Relaxed crystal structures

Dy2Pt6Ga (C2/m), relaxed in r2SCAN:
{"group": "C2/m", "cell": {"a": 9.581, "b": 5.571, "c": 6.242, "beta": 103.93}, "sites": [["Dy", "4i", 0.3547, 0, 0.1382], ["Pt", "4i", 0.1206, 0, 0.6918], ["Pt", "8j", 0.1341, 0.2581, 0.3098], ["Ga", "2a", 0, 0, 0]]}

Pt2Ga (Pnma), relaxed in r2SCAN:
{"group": "Pnma", "cell": {"a": 5.526, "b": 4.069, "c": 7.949}, "sites": [["Pt", "4c", 0.0441, 0.25, 0.7056], ["Pt", "4c", 0.1572, 0.25, 0.0703], ["Ga", "4c", 0.6978, 0.25, 0.1051]]}

La2Pt6Ga (C2/m), relaxed in r2SCAN:
{"group": "C2/m", "cell": {"a": 9.836, "b": 5.692, "c": 6.343, "beta": 103.91}, "sites": [["La", "4i", 0.3586, 0, 0.1557], ["Pt", "4i", 0.1177, 0, 0.6874], ["Pt", "8j", 0.1365, 0.2566, 0.3128], ["Ga", "2a", 0, 0, 0]]}

Th2Ir2Pt4Ga (C2/m), relaxed in r2SCAN:
{"group": "C2/m", "cell": {"a": 9.796, "b": 5.611, "c": 6.29, "beta": 104.27}, "sites": [["Th", "4i", 0.3539, 0, 0.1562], ["Ir", "4i", 0.124, 0, 0.6982], ["Pt", "8j", 0.1317, 0.2563, 0.3207], ["Ga", "2a", 0, 0, 0]]}

LaThIrPt5Ga (Cm), relaxed in r2SCAN:
{"group": "Cm", "cell": {"a": 9.794, "b": 5.666, "c": 6.306, "beta": 104.03}, "sites": [["Th", "2a", 0.357, 0, 0.156], ["La", "2a", 0.6463, 0, 0.8477], ["Ir", "2a", 0.1302, 0, 0.7085], ["Pt", "2a", 0.8867, 0, 0.3222], ["Pt", "4b", 0.1384, 0.2566, 0.3302], ["Pt", "4b", 0.8713, 0.2563, 0.6972], ["Ga", "2a", 0.0084, 0, 0.0102]]}

LaPt4Ga (Cmmm), relaxed in r2SCAN:
{"group": "Cmmm", "cell": {"a": 5.619, "b": 8.907, "c": 4.407}, "sites": [["La", "2a", 0, 0, 0], ["Pt", "4i", 0, 0.3377, 0], ["Pt", "4f", 0.25, 0.25, 0.5], ["Ga", "2c", 0.5, 0, 0.5]]}

Th2Ir2Pt4Ga (C2), relaxed in r2SCAN:
{"group": "C2", "cell": {"a": 9.695, "b": 5.673, "c": 6.287, "beta": 103.66}, "sites": [["Th", "4c", 0.3599, 0, 0.1543], ["Pt", "4c", 0.1183, 0.0041, 0.6853], ["Ir", "4c", 0.1377, 0.2603, 0.3081], ["Pt", "4c", 0.1353, 0.7463, 0.3108], ["Ga", "2a", 0, 0.015, 0]]}

Th2Ir2Pt4Ga (C2/m), no spin, relaxed in r2SCAN:
{"group": "C2/m", "cell": {"a": 9.842, "b": 5.66, "c": 6.016, "beta": 94.32}, "sites": [["Th", "4i", 0.3336, 0, 0.1659], ["Ir", "4i", 0.1682, 0, 0.7133], ["Pt", "8j", 0.0918, 0.2583, 0.3248], ["Ga", "2a", 0, 0, 0]]}

Th2Rh2Pt4Ga (C2/m), relaxed in r2SCAN:
{"group": "C2/m", "cell": {"a": 9.876, "b": 5.584, "c": 6.22, "beta": 104.05}, "sites": [["Th", "4i", 0.356, 0, 0.1649], ["Rh", "4i", 0.1254, 0, 0.7005], ["Pt", "8j", 0.1311, 0.2563, 0.3189], ["Ga", "2a", 0, 0, 0]]}

Ce2Pt6Ga (C2/m), relaxed in r2SCAN:
{"group": "C2/m", "cell": {"a": 9.73, "b": 5.639, "c": 6.323, "beta": 103.87}, "sites": [["Ce", "4i", 0.3573, 0, 0.1529], ["Pt", "4i", 0.1208, 0, 0.6915], ["Pt", "8j", 0.1345, 0.2564, 0.313], ["Ga", "2a", 0, 0, 0]]}

Th2Ir2Pt4Ga (C2/m), relaxed in r2SCAN:
{"group": "C2/m", "cell": {"a": 9.846, "b": 5.657, "c": 6.014, "beta": 94.15}, "sites": [["Th", "4i", 0.3335, 0, 0.1658], ["Ir", "4i", 0.1686, 0, 0.713], ["Pt", "8j", 0.0915, 0.2582, 0.3246], ["Ga", "2a", 0, 0, 0]]}

Th2Ir2Pt4Ga (R-3m), relaxed in r2SCAN:
{"group": "R-3m", "cell": {"a": 5.462, "c": 38.908}, "sites": [["Th", "6c", 0, 0, 0.0448], ["Th", "6c", 0, 0, 0.1458], ["Ir", "3b", 0, 0, 0.5], ["Ga", "6c", 0, 0, 0.2793], ["Pt", "6c", 0, 0, 0.3881], ["Ir", "9e", 0.5, 0, 0], ["Pt", "18h", 0.5018, 0.4982, 0.1103]]}

Th2Ir2Pt4Ga (P-1), relaxed in r2SCAN:
{"group": "P-1", "cell": {"a": 5.578, "b": 5.655, "c": 6.293, "alpha": 100.78, "beta": 103.09, "gamma": 60.72}, "sites": [["Th", "2i", 0.3585, 0.3611, 0.1543], ["Pt", "2i", 0.1147, 0.1217, 0.6856], ["Ir", "2i", 0.8893, 0.3878, 0.3031], ["Pt", "2i", 0.3997, 0.8696, 0.3165], ["Ga", "1a", 0, 0, 0]]}
